Relaxed point defects in MgGa2SiN4 (I-42m)

Each is one defect in a periodic cell, named by the atoms that it adds and removes. Nearby atoms may have rearranged, and its site needn't be the most stable one. Unless it was free, the lattice is the bulk crystal's, which may come from another functional.

One interstitial Ga atom (Ga21Mg10N40Si10, charge +2, atomic moments summing to 0.7 μB), loosely relaxed in r2SCAN:
81
Lattice="-4.5381 0 8.505 -9.0762 4.5381 0 -6.8072 -6.8072 -4.2525" pbc="T T T"
N -8.097 -5.568 -3.229
N -10.064 -3.526 -3.196
Ga -11.309 -4.55 -2.097
Ga -6.991 -4.517 -2.121
Ga -13.581 -2.458 -2.126
Ga -9.061 -2.258 -2.111
Ga -11.136 -0.001 -2.127
Mg -13.602 0.01 -1.883
N -10.319 -5.792 -0.981
N -12.315 -3.287 -0.975
N -7.819 -3.25 -0.969
N -10.303 -1.261 -0.973
N -14.814 -1.209 -0.953
N -5.81 -1.223 -0.983
N -12.386 1.229 -0.955
N -7.805 1.27 -1.007
Si -11.319 -2.267 0.029
Si -6.802 -2.239 0.029
Mg -0.003 -0.003 0
Si -6.791 2.259 0.004
Mg -13.602 -4.545 0.051
Mg -9.083 -4.527 0.065
Si -15.865 -2.26 0.059
Mg -9.036 0.02 0.053
Mg -4.529 0.031 0.053
Si -11.333 2.283 0.057
Ga -13.59 0.016 0.462
N -7.828 3.256 1.01
N -14.859 -3.264 1.059
N -10.338 -3.245 1.067
N -5.795 -3.24 1.114
N -12.317 -1.267 1.118
N -7.779 -1.251 1.064
N -3.268 -1.256 1.059
N -16.868 -1.248 1.056
N -10.329 1.273 1.054
N -5.791 1.289 1.056
Ga -11.351 -4.521 2.142
Ga -18.136 -2.281 2.137
Ga -9.063 -2.232 2.138
Ga -13.621 -2.307 2.205
Ga -4.505 -2.201 2.217
Ga -15.897 -0.011 2.189
Ga -11.277 0.035 2.205
Ga -6.785 0.028 2.16
Ga -2.268 0.002 2.171
Ga -9.068 2.28 2.155
N -10.081 -5.545 3.218
N -8.06 -3.502 3.236
N -8.056 1.033 3.246
N -17.137 -3.527 3.254
N -12.595 -3.539 3.278
N -14.603 -0.992 3.266
N -10.047 -0.994 3.273
N -5.534 -0.97 3.274
N -12.58 1.023 3.254
N -10.035 3.574 3.251
Si -9.075 -4.529 4.154
Si -13.628 -4.537 4.267
Mg -15.864 -2.283 4.269
Mg -11.339 -2.247 4.259
Mg -6.792 -2.242 4.271
Si -13.576 0.013 4.265
Si -9.054 0.041 4.266
Si -4.524 0.022 4.294
Mg -11.315 2.299 4.285
N -10.072 -3.527 5.289
N -17.138 -0.992 5.282
N -12.595 -0.997 5.296
N -8.029 -0.952 5.279
N -14.569 1.047 5.268
N -10.068 1.018 5.294
N -5.527 1.019 5.316
N -12.594 3.545 5.298
Ga -9.086 -2.058 6.379
Ga -11.35 0.035 6.388
Ga -6.783 0.027 6.415
Ga -13.587 2.296 6.406
Ga -9.074 2.27 6.403
N -5.823 -1.286 7.497
N -7.814 1.272 7.502

One interstitial Si atom (Ga20Mg10N40Si11, charge +4), loosely relaxed in r2SCAN:
81
Lattice="-4.5381 0 8.505 -9.0762 4.5381 0 -6.8072 -6.8072 -4.2525" pbc="T T T"
N -8.088 -5.531 -3.243
N -10.084 -3.499 -3.216
Ga -9.015 -2.295 -2.168
Ga -11.333 -4.567 -2.15
Ga -6.848 -4.555 -2.137
Ga -13.642 -2.295 -2.148
N -14.925 -1.313 -1.073
N -7.774 1.296 -1.08
N -10.337 -5.792 -1.024
N -12.358 -3.288 -1.05
N -7.823 -3.261 -1.006
N -5.791 -1.277 -1.009
N -10.425 -1.134 -0.944
N -12.271 1.132 -0.932
Mg -9.071 -4.559 0.007
Si -11.349 -2.427 -0.005
Si -15.906 -2.292 -0.013
Si -6.805 -2.269 0.02
Mg -13.898 -0.021 -0.004
Si -11.346 -0.003 0.003
Mg -8.796 0.011 -0.006
Mg -4.538 0.026 -0.009
Si -6.785 2.279 -0.026
Si -11.342 2.423 0.002
N -12.266 -1.138 0.94
N -10.419 1.127 0.941
N -14.861 -3.267 0.999
N -10.337 -3.285 1.039
N -16.882 -1.275 1.018
N -3.279 -1.25 1.033
N -5.804 1.271 1.009
N -7.831 3.244 1.002
N -5.823 -3.256 1.067
N -7.789 -1.286 1.066
Ga -11.368 -4.564 2.131
Ga -18.16 -2.258 2.127
Ga -9.06 -2.287 2.138
Ga -4.545 -2.249 2.138
Ga -15.917 -0.005 2.141
Ga -6.762 0.005 2.132
Ga -2.271 0.032 2.138
Ga -13.682 -2.297 2.169
Ga -9.005 2.282 2.184
Ga -11.315 0.001 2.488
N -10.103 -5.538 3.217
N -17.146 -3.53 3.201
N -12.607 -3.503 3.215
N -8.078 -3.54 3.25
N -14.605 -0.983 3.222
N -5.52 -0.989 3.222
N -8.071 0.965 3.22
N -10.097 3.496 3.204
N -10.046 -1.068 3.306
N -12.61 1.052 3.28
Si -13.622 -4.52 4.248
Si -9.11 -4.549 4.224
Mg -15.886 -2.309 4.198
Mg -6.803 -2.22 4.2
Mg -6.809 2.247 4.247
Mg -11.342 -6.789 4.259
Mg -11.346 -2.322 4.308
Si -13.611 0.012 4.255
Si -9.037 -0.018 4.296
Si -4.533 0.015 4.253
Mg -11.34 2.317 4.327
N -17.182 -1.063 5.215
N -14.61 1.052 5.234
N -10.066 -3.569 5.318
N -12.613 -0.984 5.288
N -8.045 -1.031 5.325
N -10.056 0.999 5.263
N -5.551 1.013 5.267
N -12.62 3.562 5.286
Ga -15.904 -0.002 6.027
Ga -9.135 -2.252 6.344
Ga -11.304 0.012 6.36
Ga -6.797 0.04 6.38
Ga -13.596 2.3 6.364
Ga -9.069 2.272 6.374
N -5.793 -1.252 7.474
N -7.81 1.287 7.48

One interstitial Si atom (Ga20Mg10N40Si11, charge +3, atomic moments summing to 0.6 μB), loosely relaxed in r2SCAN:
81
Lattice="-4.5381 0 8.505 -9.0762 4.5381 0 -6.8072 -6.8072 -4.2525" pbc="T T T"
Mg -6.801 -6.791 -4.244
N -8.086 -5.536 -3.244
N -10.083 -3.507 -3.221
Ga -11.331 -4.566 -2.15
Ga -9.022 -2.292 -2.163
Ga -6.843 -4.557 -2.138
Ga -13.638 -2.294 -2.145
N -14.927 -1.317 -1.069
N -7.774 1.298 -1.078
N -10.336 -5.792 -1.022
N -12.358 -3.294 -1.048
N -7.817 -3.266 -1.008
N -5.795 -1.274 -1.011
N -10.419 -1.141 -0.936
N -12.274 1.144 -0.925
Mg -9.068 -4.557 0.004
Si -11.348 -2.429 -0.004
Si -15.907 -2.294 -0.007
Si -6.805 -2.27 0.016
Mg -13.895 -0.023 -0.004
Si -11.345 -0.001 0.006
Mg -8.798 0.009 -0.009
Mg -4.541 0.023 -0.012
Si -6.785 2.28 -0.023
Si -11.341 2.433 0.003
N -12.275 -1.146 0.935
N -10.412 1.142 0.936
N -14.868 -3.274 1.003
N -10.335 -3.29 1.039
N -16.883 -1.273 1.019
N -3.282 -1.243 1.035
N -5.803 1.27 1.007
N -7.827 3.248 1.003
N -5.823 -3.255 1.065
N -7.785 -1.286 1.064
Ga -11.37 -4.562 2.132
Ga -18.158 -2.257 2.129
Ga -9.06 -2.284 2.135
Ga -4.546 -2.248 2.138
Ga -15.914 -0.005 2.142
Ga -6.765 0.007 2.133
Ga -2.267 0.028 2.141
Ga -13.675 -2.295 2.162
Ga -9.014 2.284 2.175
Ga -11.32 -0.004 2.481
N -10.105 -5.538 3.218
N -17.144 -3.529 3.205
N -12.609 -3.51 3.221
N -8.079 -3.54 3.249
N -14.61 -0.986 3.227
N -5.522 -0.986 3.225
N -8.072 0.971 3.222
N -10.099 3.497 3.214
N -10.043 -1.069 3.307
N -12.614 1.057 3.281
Si -13.621 -4.527 4.248
Si -9.11 -4.549 4.224
Mg -15.883 -2.307 4.206
Mg -6.804 -2.222 4.2
Mg -11.347 -2.32 4.301
Si -13.612 0.01 4.254
Si -9.037 -0.017 4.292
Si -4.532 0.015 4.253
Mg -6.811 2.25 4.251
Mg -11.341 2.314 4.326
N -17.185 -1.064 5.213
N -14.606 1.057 5.232
N -10.067 -3.567 5.311
N -12.609 -0.988 5.279
N -8.044 -1.03 5.317
N -10.058 0.997 5.262
N -5.55 1.014 5.265
N -12.616 3.564 5.285
Ga -15.901 -0.005 6.033
Ga -9.13 -2.253 6.348
Ga -11.311 0.009 6.358
Ga -6.799 0.038 6.376
Ga -13.596 2.301 6.363
Ga -9.073 2.269 6.374
N -5.79 -1.244 7.471
N -7.812 1.282 7.481

N in place of one Mg atom (Ga20Mg9N41Si10, charge +1), loosely relaxed in r2SCAN:
80
Lattice="-4.5381 0 8.505 -9.0762 4.5381 0 -6.8072 -6.8072 -4.2525" pbc="T T T"
N -8.075 -5.477 -3.2
N -10.082 -3.533 -3.228
Ga -11.34 -4.548 -2.129
Ga -6.811 -4.55 -2.1
Ga -13.628 -2.277 -2.1
Ga -9.068 -2.276 -2.119
Ga -11.31 0.014 -2.082
N -10.327 -5.818 -1.044
N -12.337 -3.281 -1.013
N -7.812 -3.276 -1.008
N -14.878 -1.26 -1.003
N -10.323 -1.273 -1.005
N -5.813 -1.261 -1.002
N -12.378 1.239 -1.009
N -7.805 1.268 -1.02
Mg -9.079 -4.553 -0.023
Si -15.879 -2.281 -0.015
Si -11.346 -2.267 -0.006
Si -6.816 -2.275 0.015
Mg -13.623 -0.003 0.026
Mg -9.063 0.005 0.016
Mg -4.53 -0.003 0.011
Si -11.349 2.263 -0.009
Si -6.801 2.255 0.004
N -14.882 -3.28 1.017
N -10.337 -3.299 1.035
N -5.821 -3.281 1.044
N -16.903 -1.273 1.035
N -12.347 -1.278 1.025
N -7.821 -1.28 1.043
N -3.27 -1.272 1.019
N -10.345 1.263 1.016
N -5.799 1.255 1.027
N -7.741 3.256 1.066
Ga -11.527 -4.438 1.987
Ga -18.041 -2.468 1.987
Ga -13.636 -2.25 2.112
Ga -9.092 -2.259 2.136
Ga -4.538 -2.272 2.123
Ga -15.88 -0.014 2.138
Ga -11.344 -0.002 2.116
Ga -6.817 -0.004 2.129
Ga -2.226 -0.012 2.073
Ga -9.089 2.307 2.074
N -17.127 -3.552 3.235
N -8.116 -3.578 3.232
N -12.622 -3.521 3.228
N -14.63 -1.016 3.234
N -10.094 -1.012 3.228
N -5.543 -1.01 3.228
N -12.624 0.982 3.216
N -8.097 1 3.204
N -10.082 3.535 3.226
N -10.209 -5.657 3.452
N -10.973 -6.422 3.992
Si -9.086 -0.001 4.242
Si -4.528 -0.003 4.222
Mg -11.349 2.23 4.199
Mg -6.844 2.256 4.198
Si -13.62 -4.536 4.252
Mg -15.879 -2.274 4.269
Mg -11.352 -2.259 4.262
Mg -6.799 -2.261 4.273
Si -13.618 -0.01 4.256
Si -8.979 -4.435 4.421
N -10.092 -3.517 5.311
N -17.137 -1.013 5.313
N -12.612 -1.011 5.282
N -8.088 -1.001 5.268
N -14.62 0.988 5.273
N -10.09 1.003 5.271
N -5.549 0.992 5.255
N -12.615 3.517 5.26
Ga -9.068 -2.23 6.419
Ga -11.349 -0.001 6.383
Ga -6.791 -0.018 6.401
Ga -9.051 2.235 6.363
Ga -13.622 2.273 6.408
N -5.886 -1.356 7.382
N -7.799 1.26 7.481

N in place of one Mg atom (Ga20Mg9N41Si10, charge +3), loosely relaxed in r2SCAN:
80
Lattice="-4.5381 0 8.505 -9.0762 4.5381 0 -6.8072 -6.8072 -4.2525" pbc="T T T"
N -7.796 -5.951 -3.418
N -9.963 -3.685 -3.216
Ga -6.711 -4.583 -2.123
Ga -11.373 -4.537 -2.145
Ga -9.048 -2.304 -2.139
Ga -13.659 -2.179 -2.138
Ga -11.319 0.01 -2.135
N -10.343 -5.8 -1.069
N -12.4 -3.261 -1.095
N -7.784 -3.334 -1.075
N -10.347 -1.298 -1.067
N -7.87 1.265 -1.054
N -14.868 -1.269 -0.973
N -5.81 -1.262 -1.012
N -12.248 1.365 -1.045
Si -6.891 2.303 -0.116
Mg -13.629 -4.514 -0.012
Mg -9.073 -4.54 -0.016
Si -15.884 -2.265 0.05
Si -11.368 -2.275 -0.036
Si -6.809 -2.299 -0.014
Mg -13.573 0.035 0.008
Mg -9.106 -0.029 -0.018
Mg -4.611 0.031 0.042
Si -11.359 2.271 0.117
N -9.302 4.324 0.144
N -8.247 3.565 0.826
N -10.36 -3.285 0.979
N -5.805 -3.29 1.019
N -16.902 -1.258 1.031
N -12.348 -1.273 1.019
N -7.833 -1.29 0.992
N -3.303 -1.248 1.047
N -5.97 1.397 1.034
N -14.884 -3.276 1.063
N -10.348 1.248 1.054
Ga -11.337 -4.549 2.093
Ga -13.612 -2.262 2.142
Ga -9.104 -2.278 2.098
Ga -4.579 -2.288 2.141
Ga -18.175 -2.247 2.11
Ga -15.878 -0.022 2.129
Ga -6.872 0.002 2.101
Ga -2.295 -0.09 2.193
Ga -11.365 -0.041 2.166
Ga -9.186 2.248 2.2
N -10.075 -5.518 3.196
N -12.575 -3.574 3.224
N -8.108 -3.561 3.198
N -17.186 -3.497 3.232
N -10.069 -1.019 3.245
N -5.571 -0.977 3.184
N -12.621 1.006 3.231
N -8.095 1.033 3.218
N -14.623 -1.013 3.261
N -10.096 3.53 3.29
Si -13.584 -4.607 4.145
Mg -6.825 -2.265 4.21
Si -4.56 0.004 4.215
Si -9.071 -4.535 4.264
Mg -15.851 -2.307 4.286
Mg -11.34 -2.282 4.272
Si -13.619 0.008 4.265
Si -9.078 0.005 4.263
Mg -11.373 2.243 4.293
N -5.545 1.018 5.244
N -10.053 -3.535 5.297
N -17.142 -1.001 5.272
N -12.621 -1.009 5.278
N -8.029 -0.989 5.287
N -10.088 0.994 5.296
N -14.626 1.056 5.285
N -12.63 3.558 5.256
Ga -13.58 2.303 6.348
Ga -9.063 -2.227 6.392
Ga -11.357 -0.025 6.373
Ga -6.797 0.069 6.352
Ga -9.102 2.269 6.377
N -7.84 1.224 7.477
N -5.582 -1.025 7.753

N in place of one Mg atom (Ga20Mg9N41Si10, charge -1), loosely relaxed in r2SCAN:
80
Lattice="-4.5381 0 8.505 -9.0762 4.5381 0 -6.8072 -6.8072 -4.2525" pbc="T T T"
N -8.132 -5.458 -3.218
N -10.108 -3.513 -3.246
Ga -6.772 -4.601 -2.191
Ga -13.696 -2.25 -2.193
Ga -11.356 -4.541 -2.135
Ga -9.07 -2.289 -2.125
Ga -11.329 -0.006 -2.1
N -10.334 -5.822 -1.047
N -12.354 -3.266 -1.037
N -7.797 -3.292 -1.038
N -14.899 -1.27 -0.992
N -10.325 -1.283 -1.005
N -5.807 -1.267 -1.019
N -12.391 1.213 -1.006
N -7.802 1.247 -1.031
Mg -9.07 -4.557 -0.032
Si -15.908 -2.276 0.001
Si -11.35 -2.29 -0.006
Si -6.812 -2.285 -0.011
Mg -13.634 -0.028 0.014
Mg -9.069 -0.002 0.004
Mg -4.511 -0.021 -0.016
Si -11.356 2.247 -0.025
Si -6.791 2.229 0.003
N -14.896 -3.281 1.017
N -10.341 -3.309 1.034
N -5.814 -3.284 1.028
N -12.347 -1.284 1.025
N -7.814 -1.28 1.021
N -3.278 -1.29 1.016
N -10.353 1.247 1.014
N -5.764 1.213 1.003
N -16.925 -1.282 1.056
N -7.71 3.153 1.093
Ga -11.397 -4.554 2.113
Ga -18.195 -2.315 2.144
Ga -13.626 -2.274 2.111
Ga -9.079 -2.274 2.122
Ga -4.543 -2.275 2.12
Ga -15.892 -0.006 2.128
Ga -11.347 -0.009 2.117
Ga -6.806 -0.009 2.119
Ga -2.234 -0.01 2.054
Ga -9.087 2.292 2.072
N -17.155 -3.547 3.228
N -12.62 -3.528 3.218
N -8.069 -3.532 3.233
N -14.624 -1.012 3.221
N -10.086 -1.015 3.222
N -5.544 -1.016 3.23
N -12.618 0.99 3.222
N -8.088 0.991 3.211
N -10.091 3.531 3.216
N -10.105 -5.518 3.35
Si -13.642 -4.52 4.234
Mg -15.905 -2.261 4.25
Si -9.077 -0.007 4.244
Si -4.536 -0.003 4.237
Mg -11.359 2.267 4.238
Mg -6.826 2.271 4.211
Si -9.035 -4.481 4.325
Mg -11.347 -2.275 4.251
Mg -6.795 -2.262 4.29
Si -13.619 -0.01 4.253
N -10.828 -6.238 4.399
N -10.066 -3.492 5.292
N -17.127 -0.987 5.291
N -12.612 -1.021 5.268
N -8.08 -0.994 5.279
N -14.609 0.985 5.283
N -10.095 0.998 5.26
N -5.549 1.002 5.257
N -12.624 3.528 5.278
Ga -9.064 -2.257 6.399
Ga -11.35 -0.01 6.371
Ga -6.767 -0.015 6.417
Ga -13.632 2.295 6.431
Ga -9.085 2.256 6.363
N -5.898 -1.36 7.408
N -7.818 1.273 7.462

N in place of one Mg atom (Ga20Mg9N41Si10, charge -3), loosely relaxed in r2SCAN:
80
Lattice="-4.5381 0 8.505 -9.0762 4.5381 0 -6.8072 -6.8072 -4.2525" pbc="T T T"
N -10.178 -3.496 -3.213
N -8.199 -5.435 -3.127
Ga -6.826 -4.57 -2.159
Ga -13.659 -2.287 -2.238
Ga -11.34 -4.559 -2.08
Ga -9.122 -2.316 -2.078
Ga -11.404 -0.012 -2.127
N -14.849 -1.305 -1.09
N -10.336 -5.831 -0.968
N -12.372 -3.276 -1.026
N -10.389 -1.265 -1.004
N -5.831 -1.259 -0.97
N -12.39 1.231 -0.975
N -7.806 1.213 -1.004
N -7.865 -3.305 -0.95
Si -15.809 -2.329 -0.079
Si -11.404 -2.266 0.011
Si -6.85 -2.284 0.026
Mg -13.692 -0.015 -0.012
Mg -9.104 -0.02 0
Mg -4.516 -0.033 0.031
Si -11.35 2.243 0.01
Si -6.78 2.201 0.019
Mg -9.132 -4.632 0.245
N -16.734 -1.349 0.937
N -14.847 -3.35 0.983
N -12.421 -1.255 1.024
N -7.849 -1.264 1.039
N -10.361 1.222 1.039
N -7.733 3.166 1.036
N -5.849 -3.285 1.052
N -10.425 -3.229 1.07
N -3.274 -1.3 1.062
N -5.766 1.195 1.058
Ga -17.994 -2.52 1.975
Ga -9.053 2.273 2.048
Ga -13.698 -2.252 2.125
Ga -4.569 -2.295 2.144
Ga -11.38 -0.033 2.128
Ga -6.816 -0.032 2.144
Ga -2.227 0.014 2.112
Ga -11.457 -4.51 2.204
Ga -9.111 -2.265 2.158
Ga -15.996 -0.008 2.176
N -9.412 -5.457 2.597
N -14.686 -0.999 3.246
N -12.649 0.954 3.234
N -8.092 0.967 3.23
N -10.057 3.485 3.196
N -12.752 -3.458 3.256
N -8.064 -3.398 3.314
N -10.123 -1.011 3.259
N -5.552 -1.023 3.26
N -10.571 -5.318 3.63
Si -9.162 -4.516 4.216
Mg -15.973 -2.265 4.229
Mg -11.338 2.205 4.178
Mg -6.785 2.216 4.217
Si -13.667 -4.513 4.303
Mg -11.369 -2.322 4.279
Si -13.657 -0.03 4.279
Si -9.084 -0.025 4.268
Si -4.525 -0.031 4.286
Mg -6.797 -2.233 4.358
N -17.187 -0.983 5.247
N -12.607 3.414 5.227
N -12.645 -1.04 5.301
N -8.079 -0.965 5.341
N -14.624 0.978 5.318
N -10.104 0.977 5.272
N -5.534 0.978 5.299
N -10.067 -3.454 5.384
Ga -9.079 -2.246 6.437
Ga -11.365 -0.032 6.386
Ga -9.021 2.186 6.36
Ga -6.728 -0.014 6.482
Ga -13.611 2.272 6.455
N -5.854 -1.364 7.464
N -7.802 1.235 7.516
N -10.274 3.131 7.472

N in place of one Mg atom (Ga20Mg9N41Si10, charge +2, atomic moments summing to 0.8 μB), loosely relaxed in r2SCAN:
80
Lattice="-4.5381 0 8.505 -9.0762 4.5381 0 -6.8072 -6.8072 -4.2525" pbc="T T T"
N -7.855 -5.927 -3.397
N -9.962 -3.684 -3.216
Ga -6.73 -4.604 -2.151
Ga -13.674 -2.2 -2.166
Ga -11.37 -4.539 -2.142
Ga -9.051 -2.304 -2.136
Ga -11.328 0.012 -2.132
N -10.343 -5.803 -1.064
N -12.401 -3.26 -1.095
N -7.781 -3.334 -1.078
N -10.35 -1.293 -1.064
N -14.872 -1.277 -0.988
N -5.811 -1.259 -1.012
N -7.87 1.272 -1.048
N -12.264 1.353 -1.037
Si -6.916 2.33 -0.093
Mg -13.631 -4.52 -0.01
Mg -9.071 -4.542 -0.018
Si -15.887 -2.273 0.038
Si -11.372 -2.273 -0.035
Si -6.807 -2.3 -0.018
Mg -13.581 0.024 -0.003
Mg -9.111 -0.019 -0.013
Mg -4.608 0.032 0.047
Si -11.357 2.276 0.113
N -9.288 4.335 0.066
N -8.211 3.498 0.847
N -10.357 -3.278 0.977
N -5.803 -3.29 1.015
N -16.891 -1.256 1.026
N -12.354 -1.274 1.021
N -7.831 -1.285 0.985
N -5.967 1.398 1.034
N -14.884 -3.278 1.061
N -3.314 -1.258 1.055
N -10.363 1.239 1.062
Ga -11.338 -4.543 2.092
Ga -13.612 -2.27 2.146
Ga -9.096 -2.273 2.1
Ga -4.575 -2.287 2.14
Ga -18.165 -2.25 2.107
Ga -15.874 -0.016 2.129
Ga -6.871 0.007 2.102
Ga -2.28 -0.078 2.172
Ga -11.366 -0.034 2.165
Ga -9.171 2.264 2.175
N -10.004 -5.451 3.146
N -12.576 -3.575 3.229
N -17.185 -3.502 3.234
N -8.074 -3.529 3.205
N -10.071 -1.02 3.249
N -5.57 -0.975 3.188
N -12.625 1.003 3.24
N -8.099 1.03 3.219
N -14.622 -1.014 3.264
N -10.102 3.521 3.294
Si -13.561 -4.63 4.166
Mg -6.815 -2.253 4.221
Si -4.557 0.006 4.219
Si -9.044 -4.51 4.262
Mg -15.849 -2.312 4.286
Mg -11.341 -2.282 4.275
Si -13.622 0.01 4.272
Si -9.078 0.007 4.265
Mg -11.373 2.249 4.292
N -10.053 -3.534 5.296
N -17.138 -1.002 5.269
N -12.622 -1.008 5.283
N -8.033 -0.988 5.291
N -10.089 0.994 5.298
N -5.546 1.015 5.252
N -14.628 1.054 5.292
N -12.634 3.559 5.265
Ga -9.064 -2.231 6.393
Ga -11.361 -0.013 6.381
Ga -6.789 0.049 6.37
Ga -13.599 2.313 6.368
Ga -9.099 2.267 6.385
N -7.834 1.223 7.482
N -5.645 -1.09 7.749

N in place of one Mg atom (Ga20Mg9N41Si10, charge -2, atomic moments summing to 0.7 μB), loosely relaxed in r2SCAN:
80
Lattice="-4.5381 0 8.505 -9.0762 4.5381 0 -6.8072 -6.8072 -4.2525" pbc="T T T"
N -10.177 -3.487 -3.233
N -8.176 -5.431 -3.141
Ga -6.82 -4.559 -2.152
Ga -13.651 -2.286 -2.154
Ga -11.364 -4.55 -2.113
Ga -9.118 -2.285 -2.113
Ga -11.348 0.02 -2.046
N -10.36 -5.834 -1.018
N -12.361 -3.286 -1.005
N -7.839 -3.27 -1.003
N -14.885 -1.285 -1.039
N -10.343 -1.268 -0.972
N -5.824 -1.242 -0.97
N -7.816 1.233 -1.009
N -12.369 1.26 -0.944
Si -15.869 -2.3 -0.05
Mg -9.098 -4.571 -0.008
Si -11.371 -2.283 0.007
Si -6.84 -2.275 0.013
Mg -13.653 -0.019 -0.013
Mg -9.079 -0.009 0.032
Mg -4.517 -0.013 0.031
Si -6.79 2.228 0.011
Si -11.332 2.27 0.024
N -14.884 -3.309 0.994
N -10.379 -3.301 1.031
N -5.842 -3.295 1.028
N -16.867 -1.306 0.96
N -12.385 -1.281 1.027
N -5.786 1.207 1.043
N -7.844 -1.289 1.05
N -3.274 -1.284 1.058
N -10.35 1.242 1.051
N -7.721 3.202 1.056
Ga -18.031 -2.546 1.927
Ga -11.545 -4.478 2.09
Ga -9.11 -2.305 2.15
Ga -4.564 -2.294 2.123
Ga -13.697 -2.246 2.128
Ga -15.959 -0.013 2.138
Ga -11.363 -0.035 2.123
Ga -6.822 -0.029 2.135
Ga -2.229 0.012 2.086
Ga -9.049 2.296 2.059
N -12.727 -3.464 3.242
N -18.495 -1.384 3.235
N -14.697 -1.004 3.243
N -10.11 -1.04 3.244
N -5.567 -1.039 3.235
N -12.654 0.947 3.212
N -8.102 0.965 3.22
N -10.079 3.503 3.207
N -8.093 -3.517 3.269
N -10.514 -5.142 3.49
Mg -16.031 -2.234 4.25
Si -4.548 -0.032 4.239
Mg -11.349 2.194 4.16
Mg -6.832 2.234 4.201
Si -13.663 -4.515 4.291
Si -9.095 -4.514 4.344
Mg -11.354 -2.319 4.289
Mg -6.82 -2.277 4.306
Si -13.66 -0.023 4.268
Si -9.084 -0.037 4.255
N -12.629 3.431 5.196
N -12.639 -1.027 5.282
N -8.075 -0.994 5.316
N -14.626 0.985 5.311
N -10.103 0.968 5.256
N -5.568 0.97 5.251
N -10.048 -3.457 5.413
N -17.152 -0.942 5.418
Ga -11.367 -0.017 6.385
Ga -9.029 2.182 6.356
Ga -13.624 2.28 6.442
Ga -9.061 -2.235 6.464
Ga -6.742 -0.031 6.456
N -10.273 3.129 7.444
N -5.834 -1.334 7.473
N -7.792 1.236 7.496

N in place of one Ga atom (Ga19Mg10N41Si10, charge +2), loosely relaxed in r2SCAN:
80
Lattice="-4.5381 0 8.505 -9.0762 4.5381 0 -6.8072 -6.8072 -4.2525" pbc="T T T"
Mg -15.876 -2.266 -4.21
N -10.066 -3.532 -3.213
N -7.828 -5.333 -3.036
Ga -13.647 -2.254 -2.174
Ga -9.041 -2.281 -2.173
Ga -11.377 -4.539 -2.14
N -6.796 -4.529 -2.122
Ga -11.316 -0.001 -2.126
N -7.593 -3.528 -1.224
N -15.091 -1.006 -1.225
N -12.39 -3.242 -1.054
N -10.363 -5.797 -1.044
N -10.303 -1.304 -1.048
N -5.788 -1.28 -1.014
N -12.328 1.259 -1.017
N -7.806 1.27 -1.025
Mg -9.078 -4.554 -0.055
Si -11.348 -2.273 -0.031
Si -6.716 -2.347 -0.019
Si -15.976 -2.19 -0.027
Mg -13.618 0.019 -0.025
Mg -9.063 -0.02 -0.018
Mg -4.507 0.019 0.001
Si -11.32 2.274 0.009
Si -6.802 2.268 -0.008
N -14.872 -3.168 0.934
N -7.827 -1.391 0.938
N -10.339 -3.296 0.973
N -12.351 -1.252 0.977
N -16.928 -1.219 1.044
N -3.234 -1.234 1.03
N -10.331 1.247 1.021
N -5.809 1.25 1.006
N -7.816 3.266 1.03
N -5.781 -3.314 1.067
Ga -11.355 -4.546 2.084
Ga -18.176 -2.276 2.124
Ga -9.109 -2.303 2.118
Ga -4.506 -2.267 2.148
Ga -13.609 -2.222 2.101
Ga -11.342 -0.013 2.121
Ga -6.812 -0.049 2.081
Ga -9.074 2.242 2.122
Ga -15.917 0.003 2.192
Ga -2.259 0.023 2.172
N -10.128 -5.569 3.225
N -17.134 -3.522 3.229
N -12.578 -3.484 3.198
N -10.089 -1.041 3.244
N -5.558 -1.024 3.214
N -12.585 0.996 3.238
N -8.075 0.953 3.201
N -10.075 3.547 3.216
N -8.182 -3.535 3.33
N -14.62 -1 3.251
Si -4.559 -0.006 4.236
Mg -6.829 2.27 4.209
Si -9.156 -4.628 4.293
Si -13.541 -4.435 4.272
Mg -15.882 -2.262 4.273
Mg -11.355 -2.276 4.292
Mg -6.82 -2.279 4.272
Si -13.602 0.009 4.263
Si -9.074 -0.026 4.255
Mg -11.329 2.263 4.269
N -5.568 1.006 5.249
N -17.163 -0.998 5.3
N -12.587 -0.995 5.293
N -8.098 -1.041 5.305
N -14.611 1.009 5.282
N -10.031 1.013 5.3
N -12.616 3.538 5.258
N -10.34 -3.747 5.497
Ga -9.076 -2.291 6.442
Ga -11.325 0.019 6.393
Ga -6.792 -0.006 6.381
Ga -13.608 2.28 6.382
Ga -9.038 2.312 6.38
N -5.787 -1.244 7.504
N -7.709 1.293 7.54
